Relaxed surfaces of YRh2Si2 (I4/mmm)

Miller indices refer to the conventional cell with roughly a = 4.0 Å, c = 10.0 Å. A slab's termination, or an adsorbate's site, needn't be the most stable one. Unless it was free, the lattice is the bulk crystal's, which may come from another functional.

A (001) slab (6 Rh, 6 Si and 3 Y atoms), relaxed in r2SCAN with the first 5 atoms held:
15
Lattice="4.0389 0 0 0 4.0389 0 0 0 29.0205" pbc="T T F"
Y 2.019 2.019 12.63
Si 0 0 13.851
Rh 2.019 0 15.121
Rh 0 2.019 15.121
Si 2.019 2.019 16.39
Y 0 0 7.926
Si 2.019 2.019 8.799
Rh 2.019 0 10.126
Rh 0 2.019 10.126
Si 0 0 11.45
Y 0 0 17.578
Si 2.019 2.019 18.837
Rh 2.019 0 20.046
Rh 0 2.019 20.046
Si 0 0 21.205

A (001) slab (12 Rh, 12 Si and 6 Y atoms), relaxed in r2SCAN:
30
Lattice="4.0389 0 0 0 8.0778 0 0 0 30.2413" pbc="T T F"
Y 0 0.002 8.01
Si 2.019 2.039 8.86
Si 2.019 6.044 8.873
Rh 0 2.016 10.137
Rh 2.019 4.038 10.138
Rh 0 6.067 10.147
Rh 2.019 0.005 10.192
Si 0 0.008 11.427
Si 0 4.037 11.378
Y 2.019 2.012 12.672
Y 2.019 6.068 12.657
Si 0 0.003 13.848
Si 0 4.037 13.836
Rh 2.019 0 15.131
Rh 0 2.02 15.134
Rh 2.019 4.038 15.108
Rh 0 6.059 15.111
Si 2.019 2.022 16.405
Si 2.019 6.056 16.394
Y 0 4.047 17.569
Y 0 8.068 17.584
Si 2.019 6.05 18.814
Si 2.019 2.022 18.864
Rh 0 6.053 20.049
Rh 0 2.02 20.103
Rh 2.019 4.042 20.104
Rh 2.019 8.069 20.094
Si 0 0.014 21.368
Si 0 4.02 21.381
Y 2.019 6.057 22.232

A (103) slab (12 Rh, 12 Si and 6 Y atoms), relaxed in r2SCAN:
30
Lattice="4.0389 0 0 -2.0194 7.8427 0 0 0 29.4067" pbc="T T F"
Rh 2.02 1.69 7.873
Si 0 7.15 7.982
Y 2.02 4.856 8.373
Si 0 2.487 8.561
Rh 0 0.037 8.932
Rh 0 6.329 10.256
Si 0 3.958 10.52
Y 2.02 1.653 10.813
Si 2.02 7.137 11.18
Rh 2.019 4.753 11.496
Rh 0 3.199 12.794
Si 0 0.835 13.079
Y 0 6.338 13.418
Si 2.019 3.992 13.759
Rh 2.019 1.627 14.066
Rh 0 0.062 15.341
Si 2.019 5.539 15.648
Y 0 3.194 15.988
Si 2.019 0.854 16.328
Rh 0 6.332 16.612
Rh 2.019 4.778 17.911
Si 2.019 2.395 18.227
Y 0 0.036 18.593
Si 0 5.574 18.887
Rh 0 3.202 19.151
Rh 2.019 1.652 20.475
Si 0 7.044 20.846
Y 2.019 4.675 21.034
Si 0 2.381 21.425
Rh 2.019 7.841 21.534

A (105) slab (24 Rh, 24 Si and 12 Y atoms), relaxed in r2SCAN:
60
Lattice="4.0389 0 0 0 22.5174 0 0 0 26.0199" pbc="T T F"
Si 2.019 2.404 7.918
Y 0 0.193 7.963
Si 0 13.745 8.02
Rh 2.019 4.744 8.344
Rh 0 16.056 8.285
Rh 0 2.898 9.021
Rh 2.019 14.212 9.025
Si 0 5.386 9.175
Si 2.019 16.663 9.154
Y 2.019 7.691 9.534
Y 0 18.942 9.562
Si 2.019 21.203 9.598
Si 0 9.974 9.656
Rh 0 12.342 9.884
Rh 2.019 1.08 9.957
Rh 2.019 10.517 10.767
Rh 0 21.791 10.806
Si 2.019 12.887 10.971
Si 0 1.66 11.063
Y 2.019 4.048 11.177
Y 0 15.335 11.169
Si 0 6.359 11.419
Si 2.019 17.645 11.425
Rh 0 8.725 11.699
Rh 2.019 20.013 11.704
Rh 2.019 6.915 12.541
Rh 0 18.182 12.557
Si 2.019 9.292 12.803
Si 0 20.559 12.862
Y 2.019 0.373 13.008
Y 0 11.67 13.012
Si 0 2.751 13.217
Si 2.019 14.001 13.158
Rh 0 5.128 13.479
Rh 2.019 16.378 13.462
Rh 2.019 3.318 14.321
Rh 0 14.547 14.316
Si 2.019 5.684 14.601
Si 0 16.916 14.595
Y 0 7.995 14.843
Y 2.019 19.225 14.851
Si 2.019 10.383 14.957
Si 0 21.673 15.049
Rh 2.019 12.769 15.214
Rh 0 1.526 15.253
Rh 0 10.963 16.063
Rh 2.019 22.218 16.135
Si 2.019 2.069 16.364
Si 0 13.357 16.422
Y 0 4.352 16.486
Y 2.019 15.618 16.458
Si 2.019 6.657 16.845
Si 0 17.897 16.866
Rh 2.019 9.145 16.999
Rh 0 20.348 16.995
Rh 0 7.299 17.676
Rh 2.019 18.504 17.735
Si 2.019 20.815 18
Si 0 9.638 18.102
Y 2.019 11.85 18.057

A (104) slab (20 Rh, 20 Si and 10 Y atoms), relaxed in r2SCAN with the first 15 atoms held:
50
Lattice="4.0389 0 0 0 18.9795 0 0 0 25.9399" pbc="T T F"
Rh 0 8.254 11.91
Si 0 10.639 11.931
Y 2.019 12.998 11.91
Si 0 15.358 11.889
Rh 0 17.743 11.91
Si 2.019 4.149 12.949
Y 0 1.79 12.97
Rh 2.019 6.535 12.97
Rh 2.019 16.024 12.97
Si 2.019 18.41 12.991
Rh 0 4.816 14.03
Y 2.019 9.561 14.03
Si 0 11.92 14.009
Rh 0 14.305 14.03
Si 0 7.201 14.05
Si 0 3.338 7.705
Y 2.019 1.136 7.944
Rh 0 5.708 7.922
Si 2.019 6.418 8.691
Rh 2.019 3.924 8.761
Y 0 8.766 8.84
Si 2.019 11.084 8.773
Rh 2.019 13.447 8.966
Si 0 18.745 9.703
Rh 0 11.679 9.809
Si 0 14.142 9.751
Rh 0 2.188 9.852
Y 2.019 16.476 9.899
Rh 2.019 0.462 10.849
Y 0 5.261 10.805
Si 2.019 7.595 10.83
Si 2.019 2.867 10.904
Rh 2.019 9.973 10.904
Rh 2.019 12.582 15.042
Si 2.019 0.738 15.095
Rh 2.019 3.116 15.099
Si 2.019 14.961 15.107
Y 0 17.276 15.118
Rh 0 1.372 16.136
Y 2.019 6.051 16.055
Rh 0 10.865 16.128
Si 0 3.753 16.166
Si 0 8.403 16.175
Rh 2.019 9.086 16.965
Y 0 13.785 17.094
Si 2.019 11.452 17.162
Rh 2.019 18.568 17.159
Si 2.019 16.122 17.251
Si 0 0.141 18.12
Rh 0 16.79 18.062
